Relaxed structures from a DFT study of these cases:
- tricarbonyl(trimethylenemethane)ruthenium adsorbed on a full inhibitor layer of hexafluoroacetylacetone (enol) (bound by Hhfac → C5HO2F6* + ½ H2; 2.8 per nm²) on bare TiN(100)
- the reaction Ru(tmm)(CO)3 → Ru(tmm)(CO)2* + CO* (Ru(tmm)(CO)3 = tricarbonyl(trimethylenemethane)ruthenium) at a full inhibitor layer of hexafluoroacetylacetone (enol) (bound by Hhfac → C5HO2F6* + ½ H2; 2.8 per nm²) on bare TiN(100)
- the reaction [C5HF6O2]* + Ru(tmm)(CO)3 → [C5HF6O2]Ru(tmm)(CO)2* + CO (Ru(tmm)(CO)3 = tricarbonyl(trimethylenemethane)ruthenium) at a full inhibitor layer of hexafluoroacetylacetone (enol) (bound by Hhfac → C5HO2F6* + ½ H2; 2.8 per nm²) on bare TiN(100)
- tricarbonyl(trimethylenemethane)ruthenium adsorbed on a full inhibitor layer of hexafluoroacetylacetone (enol) (bound by Hhfac → C5HO2F6* + ½ H2; 2.8 per nm²), less one molecule per cell, on bare TiN(100)
- the reaction Ru(tmm)(CO)3 → Ru(tmm)(CO)2* + CO* (Ru(tmm)(CO)3 = tricarbonyl(trimethylenemethane)ruthenium) at a full inhibitor layer of hexafluoroacetylacetone (enol) (bound by Hhfac → C5HO2F6* + ½ H2; 2.8 per nm²), less one molecule per cell, on bare TiN(100)
- the reaction [C5HF6O2]* + Ru(tmm)(CO)3 → [C5HF6O2]Ru(tmm)(CO)2* + CO (Ru(tmm)(CO)3 = tricarbonyl(trimethylenemethane)ruthenium) at a full inhibitor layer of hexafluoroacetylacetone (enol) (bound by Hhfac → C5HO2F6* + ½ H2; 2.8 per nm²), less one molecule per cell, on bare TiN(100)

They can include metastable forms and reference structures, such as a clean host or a free molecule. Learned potentials proposed many of the starting structures, and made any amorphous part.

A slab (C32F30H11N80O13RuTi80, net moment 0.5 μB), relaxed in r2SCAN+rVV10 with the first 80 atoms held:
247
Lattice="13.3585 0 0 0 13.3585 0 0 0 30" pbc="T T F"
N 0 0 6
N 6.679 0 6
Ti 4.676 0.668 6
Ti 11.355 0.668 6
N 2.672 1.336 6
N 9.351 1.336 6
Ti 0.668 2.004 6
Ti 7.347 2.004 6
N 5.343 2.672 6
N 12.023 2.672 6
Ti 3.34 3.34 6
Ti 10.019 3.34 6
N 1.336 4.008 6
N 8.015 4.008 6
Ti 6.011 4.676 6
Ti 12.691 4.676 6
N 4.008 5.343 6
N 10.687 5.343 6
Ti 2.004 6.011 6
Ti 8.683 6.011 6
N 0 6.679 6
N 6.679 6.679 6
Ti 4.676 7.347 6
Ti 11.355 7.347 6
N 2.672 8.015 6
N 9.351 8.015 6
Ti 0.668 8.683 6
Ti 7.347 8.683 6
N 5.343 9.351 6
N 12.023 9.351 6
Ti 3.34 10.019 6
Ti 10.019 10.019 6
N 1.336 10.687 6
N 8.015 10.687 6
Ti 6.011 11.355 6
Ti 12.691 11.355 6
N 4.008 12.023 6
N 10.687 12.023 6
Ti 2.004 12.691 6
Ti 8.683 12.691 6
Ti 0 0 8.112
Ti 6.679 0 8.112
N 4.676 0.668 8.112
N 11.355 0.668 8.112
Ti 2.672 1.336 8.112
Ti 9.351 1.336 8.112
N 0.668 2.004 8.112
N 7.347 2.004 8.112
Ti 5.343 2.672 8.112
Ti 12.023 2.672 8.112
N 3.34 3.34 8.112
N 10.019 3.34 8.112
Ti 1.336 4.008 8.112
Ti 8.015 4.008 8.112
N 6.011 4.676 8.112
N 12.691 4.676 8.112
Ti 4.008 5.343 8.112
Ti 10.687 5.343 8.112
N 2.004 6.011 8.112
N 8.683 6.011 8.112
Ti 0 6.679 8.112
Ti 6.679 6.679 8.112
N 4.676 7.347 8.112
N 11.355 7.347 8.112
Ti 2.672 8.015 8.112
Ti 9.351 8.015 8.112
N 0.668 8.683 8.112
N 7.347 8.683 8.112
Ti 5.343 9.351 8.112
Ti 12.023 9.351 8.112
N 3.34 10.019 8.112
N 10.019 10.019 8.112
Ti 1.336 10.687 8.112
Ti 8.015 10.687 8.112
N 6.011 11.355 8.112
N 12.691 11.355 8.112
Ti 4.008 12.023 8.112
Ti 10.687 12.023 8.112
N 2.004 12.691 8.112
N 8.683 12.691 8.112
Ti 11.332 0.679 10.201
N 9.339 1.329 10.239
Ti 0.696 1.991 10.21
Ti 7.346 2.027 10.227
N 12.019 2.67 10.231
Ti 3.35 3.313 10.23
Ti 9.98 3.333 10.214
N 1.341 4.008 10.24
Ti 6.029 4.637 10.246
Ti 12.688 4.67 10.223
N 4.019 5.339 10.249
N 10.688 5.344 10.235
Ti 2.013 6.019 10.214
Ti 8.686 6.008 10.226
N 0 6.685 10.239
Ti 4.665 7.377 10.215
Ti 11.343 7.373 10.211
Ti 0.7 8.696 10.223
Ti 7.364 8.703 10.215
N 12.027 9.356 10.248
Ti 3.329 10.034 10.236
Ti 9.995 10.009 10.222
Ti 5.988 11.333 10.228
Ti 12.709 11.341 10.23
N 10.688 12.016 10.244
Ti 2.035 12.684 10.245
Ti 8.67 12.673 10.218
N 0.002 13.354 10.246
Ti 4.654 0.677 10.252
N 2.673 1.331 10.274
N 5.345 2.666 10.271
N 8.015 4.013 10.28
N 6.675 6.674 10.252
N 2.675 8.018 10.258
N 9.349 8.013 10.259
N 5.34 9.349 10.254
N 1.339 10.696 10.274
N 8.007 10.69 10.266
N 4.009 12.027 10.285
N 6.667 13.357 10.255
Ti 13.348 0.004 12.236
Ti 12.016 2.675 12.217
Ti 1.305 4.007 12.234
Ti 4.002 5.343 12.235
Ti 10.707 5.354 12.221
Ti 0.012 6.661 12.225
Ti 6.682 6.66 12.241
Ti 10.68 12.033 12.232
Ti 6.68 13.35 12.239
N 4.665 0.66 12.343
N 11.354 0.662 12.285
Ti 9.322 1.316 12.345
N 0.632 2.01 12.295
N 7.347 1.997 12.31
N 10.049 3.339 12.298
N 3.337 3.368 12.312
N 2.002 5.992 12.332
N 8.693 6.017 12.33
N 4.686 7.308 12.294
N 11.37 7.34 12.297
N 0.656 8.673 12.291
N 7.351 8.659 12.28
Ti 12.039 9.348 12.27
N 3.339 10.026 12.273
N 10.035 10.038 12.302
N 6.013 11.361 12.301
N 12.67 11.37 12.347
N 1.981 12.714 12.346
N 8.677 12.685 12.306
Ti 2.666 1.358 12.439
Ti 5.36 2.671 12.439
N 6.018 4.696 12.378
N 12.687 4.677 12.378
Ti 2.673 8.014 12.424
Ti 9.338 8.003 12.425
Ti 5.336 9.342 12.399
Ti 8.063 4.007 12.459
Ti 1.345 10.699 12.47
Ti 7.999 10.673 12.478
Ti 4.012 12.026 12.546
O 9.33 1.338 14.286
O 2.575 8.097 14.308
O 9.411 8.225 14.318
O 5.314 9.272 14.275
O 2.499 1.741 14.374
O 5.396 2.621 14.406
O 1.348 10.654 14.382
O 8.012 10.713 14.383
O 8.482 4.086 14.483
O 4.118 11.904 14.466
F 12.282 9.076 14.581
F 12.323 1.046 14.843
F 0.369 3.35 15.057
F 11.649 7.056 15.103
F 10.89 12.8 15.095
C 10.103 1.686 15.224
C 10.049 8.814 15.271
C 2.553 2.524 15.374
F 5.871 7.057 15.433
C 11.204 0.679 15.539
C 9.231 3.97 15.49
F 1.044 6.08 15.532
C 2.185 8.098 15.526
C 11.445 8.317 15.47
C 5.177 9.309 15.534
C 8.618 10.787 15.52
C 4.98 2.903 15.565
C 1.296 10.375 15.625
C 4.265 11.59 15.705
F 7.57 12.888 15.718
F 3.196 5.969 15.772
C 10.088 2.912 15.854
C 9.654 9.965 15.941
F 0.526 12.586 15.869
C 1.216 2.87 16.02
C 3.671 3.032 16.002
F 8.57 6.183 16.086
C 2.119 6.705 16.103
C 1.647 9.166 16.219
C 5.741 8.103 16.269
C 4.69 10.386 16.251
F 7.13 2.45 16.433
F 6.43 4.518 16.414
C 8.135 11.902 16.427
F 2.925 0.027 16.493
F 5.07 0.3 16.47
C 9.23 5.117 16.52
C 0.594 11.409 16.493
F 0.636 1.813 16.585
C 6.058 3.232 16.587
H 10.73 3.06 16.712
F 11.954 8.497 16.673
C 4.088 12.751 16.672
F 11.528 0.603 16.818
F 10.498 5.499 16.804
F 6.964 8.37 16.768
H 10.21 10.258 16.822
F 12.673 11.04 16.759
H 3.526 3.501 16.963
F 1.31 3.815 16.959
F 9.13 12.435 17.158
F 4.971 7.721 17.3
H 1.43 9.034 17.27
H 4.696 10.31 17.328
F 7.211 11.467 17.316
F 1.962 6.658 17.421
F 8.699 4.725 17.692
F 1.192 11.572 17.681
F 5.638 3.107 17.851
F 4.152 12.38 17.957
H 9.713 7.834 18.452
H 8.723 9.379 18.546
C 9.335 8.648 19.06
O 0.059 8.476 19.19
O 11.028 12.37 19.341
C 12.453 8.885 19.654
C 10.962 11.304 19.748
C 9.091 8.419 20.449
H 10.42 6.709 20.534
Ru 10.854 9.531 20.467
H 8.126 10.343 20.71
C 10.019 7.545 21.093
C 8.731 9.586 21.193
C 11.656 9.964 22.147
H 9.958 7.417 22.166
H 8.636 9.511 22.269
O 12.096 10.204 23.175

A slab (C32F30H11N80O13RuTi80, net moment 0.4 μB), relaxed in r2SCAN+rVV10 with the first 80 atoms held:
247
Lattice="13.3585 0 0 0 13.3585 0 0 0 30" pbc="T T F"
N 0 0 6
N 6.679 0 6
Ti 4.676 0.668 6
Ti 11.355 0.668 6
N 2.672 1.336 6
N 9.351 1.336 6
Ti 0.668 2.004 6
Ti 7.347 2.004 6
N 5.343 2.672 6
N 12.023 2.672 6
Ti 3.34 3.34 6
Ti 10.019 3.34 6
N 1.336 4.008 6
N 8.015 4.008 6
Ti 6.011 4.676 6
Ti 12.691 4.676 6
N 4.008 5.343 6
N 10.687 5.343 6
Ti 2.004 6.011 6
Ti 8.683 6.011 6
N 0 6.679 6
N 6.679 6.679 6
Ti 4.676 7.347 6
Ti 11.355 7.347 6
N 2.672 8.015 6
N 9.351 8.015 6
Ti 0.668 8.683 6
Ti 7.347 8.683 6
N 5.343 9.351 6
N 12.023 9.351 6
Ti 3.34 10.019 6
Ti 10.019 10.019 6
N 1.336 10.687 6
N 8.015 10.687 6
Ti 6.011 11.355 6
Ti 12.691 11.355 6
N 4.008 12.023 6
N 10.687 12.023 6
Ti 2.004 12.691 6
Ti 8.683 12.691 6
Ti 0 0 8.112
Ti 6.679 0 8.112
N 4.676 0.668 8.112
N 11.355 0.668 8.112
Ti 2.672 1.336 8.112
Ti 9.351 1.336 8.112
N 0.668 2.004 8.112
N 7.347 2.004 8.112
Ti 5.343 2.672 8.112
Ti 12.023 2.672 8.112
N 3.34 3.34 8.112
N 10.019 3.34 8.112
Ti 1.336 4.008 8.112
Ti 8.015 4.008 8.112
N 6.011 4.676 8.112
N 12.691 4.676 8.112
Ti 4.008 5.343 8.112
Ti 10.687 5.343 8.112
N 2.004 6.011 8.112
N 8.683 6.011 8.112
Ti 0 6.679 8.112
Ti 6.679 6.679 8.112
N 4.676 7.347 8.112
N 11.355 7.347 8.112
Ti 2.672 8.015 8.112
Ti 9.351 8.015 8.112
N 0.668 8.683 8.112
N 7.347 8.683 8.112
Ti 5.343 9.351 8.112
Ti 12.023 9.351 8.112
N 3.34 10.019 8.112
N 10.019 10.019 8.112
Ti 1.336 10.687 8.112
Ti 8.015 10.687 8.112
N 6.011 11.355 8.112
N 12.691 11.355 8.112
Ti 4.008 12.023 8.112
Ti 10.687 12.023 8.112
N 2.004 12.691 8.112
N 8.683 12.691 8.112
Ti 11.332 0.679 10.201
N 9.339 1.329 10.239
Ti 0.696 1.991 10.21
Ti 7.346 2.027 10.227
N 12.019 2.67 10.232
Ti 3.349 3.313 10.23
Ti 9.98 3.333 10.213
N 1.341 4.008 10.24
Ti 6.029 4.637 10.246
Ti 12.688 4.67 10.224
N 4.019 5.339 10.249
N 10.688 5.344 10.235
Ti 2.013 6.019 10.214
Ti 8.685 6.007 10.226
N 0 6.685 10.239
Ti 4.665 7.377 10.215
Ti 11.343 7.373 10.211
Ti 0.7 8.696 10.223
Ti 7.364 8.703 10.216
N 12.028 9.355 10.247
Ti 3.329 10.034 10.236
Ti 9.994 10.009 10.222
Ti 5.989 11.332 10.228
Ti 12.709 11.34 10.23
N 10.688 12.016 10.244
Ti 2.034 12.684 10.245
Ti 8.67 12.673 10.218
N 0.002 13.354 10.246
Ti 4.654 0.677 10.252
N 2.673 1.331 10.274
N 5.345 2.666 10.271
N 8.015 4.013 10.28
N 6.675 6.674 10.252
N 2.675 8.018 10.258
N 9.349 8.013 10.259
N 5.34 9.349 10.254
N 1.339 10.697 10.274
N 8.007 10.69 10.267
N 4.009 12.027 10.285
N 6.667 13.357 10.255
Ti 13.348 0.004 12.236
Ti 12.016 2.675 12.217
Ti 1.305 4.007 12.234
Ti 4.001 5.343 12.235
Ti 10.707 5.353 12.22
Ti 0.011 6.66 12.225
Ti 6.681 6.659 12.241
Ti 10.68 12.033 12.231
Ti 6.68 13.35 12.239
N 4.665 0.659 12.343
N 11.354 0.662 12.285
Ti 9.321 1.315 12.347
N 0.631 2.01 12.295
N 7.347 1.997 12.31
N 10.049 3.339 12.297
N 3.337 3.368 12.313
N 2.002 5.992 12.332
N 8.693 6.017 12.328
N 4.686 7.308 12.295
N 11.37 7.34 12.295
N 0.656 8.673 12.291
N 7.351 8.659 12.28
Ti 12.039 9.349 12.269
N 3.338 10.026 12.273
N 10.035 10.038 12.3
N 6.014 11.361 12.302
N 12.67 11.37 12.347
N 1.981 12.714 12.345
N 8.676 12.685 12.306
Ti 2.665 1.357 12.439
Ti 5.36 2.671 12.438
N 6.018 4.695 12.378
N 12.686 4.677 12.378
Ti 2.673 8.014 12.423
Ti 9.338 8.003 12.424
Ti 5.337 9.341 12.4
Ti 8.063 4.008 12.467
Ti 1.345 10.699 12.471
Ti 7.999 10.674 12.48
Ti 4.012 12.025 12.545
O 9.333 1.345 14.283
O 2.574 8.097 14.308
O 9.411 8.221 14.317
O 5.314 9.269 14.277
O 2.499 1.74 14.374
O 5.396 2.618 14.405
O 1.348 10.654 14.383
O 8.016 10.713 14.387
O 8.477 4.087 14.478
O 4.117 11.902 14.466
F 12.282 9.076 14.579
F 12.32 1.044 14.845
F 0.368 3.349 15.056
F 11.656 7.053 15.095
F 10.881 12.805 15.108
C 10.102 1.693 15.226
C 10.051 8.807 15.271
C 2.552 2.524 15.373
F 5.868 7.054 15.437
C 11.2 0.685 15.545
C 9.227 3.976 15.489
F 1.041 6.079 15.53
C 2.183 8.097 15.526
C 11.448 8.312 15.467
C 5.172 9.306 15.535
C 8.622 10.781 15.524
C 4.979 2.899 15.565
C 1.296 10.374 15.626
C 4.263 11.588 15.705
F 7.612 12.9 15.727
F 3.193 5.967 15.771
C 10.082 2.919 15.856
C 9.657 9.957 15.943
F 0.528 12.586 15.872
C 1.215 2.869 16.019
C 3.67 3.031 16.001
F 8.551 6.184 16.082
C 2.116 6.703 16.102
C 1.645 9.165 16.219
C 5.734 8.1 16.273
C 4.684 10.383 16.251
F 7.13 2.446 16.43
F 6.425 4.512 16.425
C 8.144 11.895 16.435
F 2.933 0.032 16.495
F 5.08 0.295 16.459
C 9.22 5.124 16.516
C 0.596 11.409 16.495
F 0.636 1.813 16.584
C 6.056 3.224 16.589
H 10.72 3.068 16.717
F 11.958 8.49 16.669
C 4.094 12.751 16.67
F 11.525 0.615 16.824
F 10.486 5.516 16.796
F 6.955 8.368 16.776
H 10.213 10.246 16.825
F 12.677 11.04 16.765
H 3.525 3.5 16.962
F 1.309 3.815 16.957
F 9.136 12.399 17.19
F 4.961 7.718 17.301
H 1.428 9.032 17.27
H 4.688 10.306 17.328
F 7.195 11.468 17.302
F 1.958 6.656 17.42
F 8.696 4.732 17.691
F 1.198 11.572 17.682
F 5.637 3.089 17.852
F 4.164 12.383 17.955
H 9.662 7.919 18.47
H 8.701 9.481 18.58
C 9.307 8.738 19.084
O 0.041 8.503 19.18
O 11.068 12.431 19.352
C 12.441 8.923 19.648
C 10.984 11.366 19.759
H 10.377 6.778 20.541
C 9.077 8.511 20.476
Ru 10.858 9.593 20.476
H 8.147 10.45 20.753
C 9.998 7.62 21.107
C 8.745 9.681 21.227
C 11.685 10.01 22.147
H 9.948 7.489 22.181
H 8.663 9.606 22.304
O 12.147 10.242 23.167

A slab (C27F24H10N80O11RuTi80, net moment 0.8 μB), relaxed in r2SCAN+rVV10 with the first 80 atoms held:
233
Lattice="13.3585 0 0 0 13.3585 0 0 0 27.5" pbc="T T F"
N 0 0 6
N 6.679 0 6
Ti 4.676 0.668 6
Ti 11.355 0.668 6
N 2.672 1.336 6
N 9.351 1.336 6
Ti 0.668 2.004 6
Ti 7.347 2.004 6
N 5.343 2.672 6
N 12.023 2.672 6
Ti 3.34 3.34 6
Ti 10.019 3.34 6
N 1.336 4.008 6
N 8.015 4.008 6
Ti 6.011 4.676 6
Ti 12.691 4.676 6
N 4.008 5.343 6
N 10.687 5.343 6
Ti 2.004 6.011 6
Ti 8.683 6.011 6
N 0 6.679 6
N 6.679 6.679 6
Ti 4.676 7.347 6
Ti 11.355 7.347 6
N 2.672 8.015 6
N 9.351 8.015 6
Ti 0.668 8.683 6
Ti 7.347 8.683 6
N 5.343 9.351 6
N 12.023 9.351 6
Ti 3.34 10.019 6
Ti 10.019 10.019 6
N 1.336 10.687 6
N 8.015 10.687 6
Ti 6.011 11.355 6
Ti 12.691 11.355 6
N 4.008 12.023 6
N 10.687 12.023 6
Ti 2.004 12.691 6
Ti 8.683 12.691 6
Ti 0 0 8.112
Ti 6.679 0 8.112
N 4.676 0.668 8.112
N 11.355 0.668 8.112
Ti 2.672 1.336 8.112
Ti 9.351 1.336 8.112
N 0.668 2.004 8.112
N 7.347 2.004 8.112
Ti 5.343 2.672 8.112
Ti 12.023 2.672 8.112
N 3.34 3.34 8.112
N 10.019 3.34 8.112
Ti 1.336 4.008 8.112
Ti 8.015 4.008 8.112
N 6.011 4.676 8.112
N 12.691 4.676 8.112
Ti 4.008 5.343 8.112
Ti 10.687 5.343 8.112
N 2.004 6.011 8.112
N 8.683 6.011 8.112
Ti 0 6.679 8.112
Ti 6.679 6.679 8.112
N 4.676 7.347 8.112
N 11.355 7.347 8.112
Ti 2.672 8.015 8.112
Ti 9.351 8.015 8.112
N 0.668 8.683 8.112
N 7.347 8.683 8.112
Ti 5.343 9.351 8.112
Ti 12.023 9.351 8.112
N 3.34 10.019 8.112
N 10.019 10.019 8.112
Ti 1.336 10.687 8.112
Ti 8.015 10.687 8.112
N 6.011 11.355 8.112
N 12.691 11.355 8.112
Ti 4.008 12.023 8.112
Ti 10.687 12.023 8.112
N 2.004 12.691 8.112
N 8.683 12.691 8.112
N 13.356 0.002 10.242
Ti 4.681 0.644 10.214
Ti 11.33 0.683 10.22
N 2.671 1.328 10.237
Ti 0.664 2.011 10.226
Ti 7.376 2.011 10.219
N 5.343 2.665 10.236
N 12.017 2.673 10.244
Ti 3.324 3.346 10.225
Ti 9.998 3.33 10.229
Ti 6.026 4.668 10.203
Ti 12.7 4.661 10.237
N 10.69 5.34 10.245
N 4.012 5.35 10.241
Ti 2.003 6.01 10.219
Ti 8.684 6.005 10.213
N 6.67 6.685 10.243
N 13.354 6.684 10.247
Ti 4.652 7.383 10.225
Ti 11.336 7.364 10.213
Ti 0.706 8.693 10.221
Ti 7.355 8.699 10.226
N 12.023 9.354 10.245
Ti 3.342 10.028 10.233
Ti 9.986 10.017 10.223
Ti 6.009 11.325 10.248
Ti 12.691 11.354 10.225
Ti 2.018 12.661 10.215
N 9.35 1.333 10.272
N 1.334 4.009 10.251
N 8.014 4.011 10.255
N 2.671 8.018 10.259
N 9.347 8.011 10.257
N 5.345 9.35 10.276
N 1.335 10.688 10.259
N 8.011 10.69 10.285
N 4.017 12.018 10.268
N 10.685 12.023 10.251
Ti 8.678 12.686 10.25
N 6.681 13.352 10.256
Ti 0.007 0.001 12.228
Ti 2.672 1.341 12.225
Ti 5.329 2.683 12.216
Ti 3.995 5.343 12.229
Ti 10.687 5.347 12.24
Ti 0.002 6.664 12.232
Ti 6.67 6.665 12.226
Ti 12.021 9.354 12.226
Ti 6.689 0.012 12.279
N 4.669 0.687 12.303
N 11.372 0.671 12.319
N 7.329 1.99 12.296
Ti 12.044 2.678 12.277
N 10.027 3.381 12.301
Ti 1.345 3.988 12.296
N 5.982 4.68 12.307
N 2.001 5.996 12.338
N 8.67 6.003 12.292
N 4.684 7.321 12.33
N 11.379 7.344 12.319
N 0.638 8.677 12.307
N 7.342 8.663 12.302
N 3.338 10.024 12.27
N 10.049 10.005 12.301
N 6.033 11.356 12.322
N 12.672 11.367 12.339
Ti 10.682 12.052 12.281
N 1.993 12.717 12.32
N 8.68 12.692 12.348
N 0.674 1.994 12.36
N 3.35 3.335 12.367
Ti 7.992 3.999 12.44
N 12.692 4.687 12.372
Ti 2.66 8.017 12.421
Ti 9.334 7.978 12.43
Ti 1.322 10.693 12.426
Ti 3.988 12.028 12.44
Ti 9.361 1.371 12.45
Ti 5.328 9.342 12.497
Ti 8.024 10.652 12.49
O 9.536 1.691 14.333
O 7.776 3.933 14.336
O 9.395 7.747 14.321
O 2.559 8.117 14.318
O 1.377 10.695 14.329
O 4.194 12.005 14.334
O 5.331 9.361 14.396
O 8.372 10.461 14.386
F 6.519 0.436 14.598
F 12.133 2.781 14.586
F 10.639 12.291 14.576
O 1.618 3.618 14.876
F 4.584 1.107 15.338
F 11.294 6.155 15.29
C 9.302 10.497 15.293
C 5.013 12.124 15.328
C 9.935 2.361 15.357
C 10.006 8.139 15.387
C 5.503 0.16 15.555
C 8.009 3.812 15.588
C 2.355 8.255 15.564
C 5.663 9.771 15.571
C 1.59 10.57 15.578
C 9.753 11.876 15.628
F 8.782 12.774 15.648
C 11.392 2.224 15.668
F 1.566 12.92 15.736
F 11.849 0.977 15.76
F 7.028 7.866 15.793
C 10.031 9.444 15.844
F 6.171 5.265 15.901
F 3.302 6.111 15.863
C 1.761 3.457 16.015
F 1.149 6.32 16.011
C 5.605 11.08 16.028
C 9.153 3.227 16.115
C 10.689 7.027 16.148
C 2.011 9.424 16.233
C 2.332 6.936 16.291
C 1.183 11.787 16.371
C 6.902 4.31 16.49
C 6.207 8.682 16.47
F 13.196 11.861 16.489
F 6.075 0.371 16.73
F 11.781 2.905 16.736
H 10.671 9.674 16.685
F 10.471 11.996 16.735
F 6.048 3.289 16.77
F 9.814 6.294 16.863
F 11.628 7.475 16.987
F 5.21 7.914 16.967
H 6.116 11.312 16.952
H 9.454 3.479 17.123
H 2.99 0.721 17.215
H 2.01 9.414 17.313
H 0.501 0.875 17.419
F 6.888 9.171 17.519
F 2.418 7.051 17.619
F 1.695 11.807 17.606
F 7.359 4.776 17.657
Ru 1.941 3.278 17.903
C 3.066 1.346 18.091
C 3.475 4.397 18.195
C 0.658 1.489 18.292
C 0.581 4.56 18.315
H 4.057 1.465 18.514
O 4.392 5.013 18.482
O 13.096 5.276 18.601
C 1.93 1.475 18.947
H 13.135 1.711 18.881
C 2.068 2.449 19.984
H 3.037 2.585 20.448
H 1.207 2.686 20.597
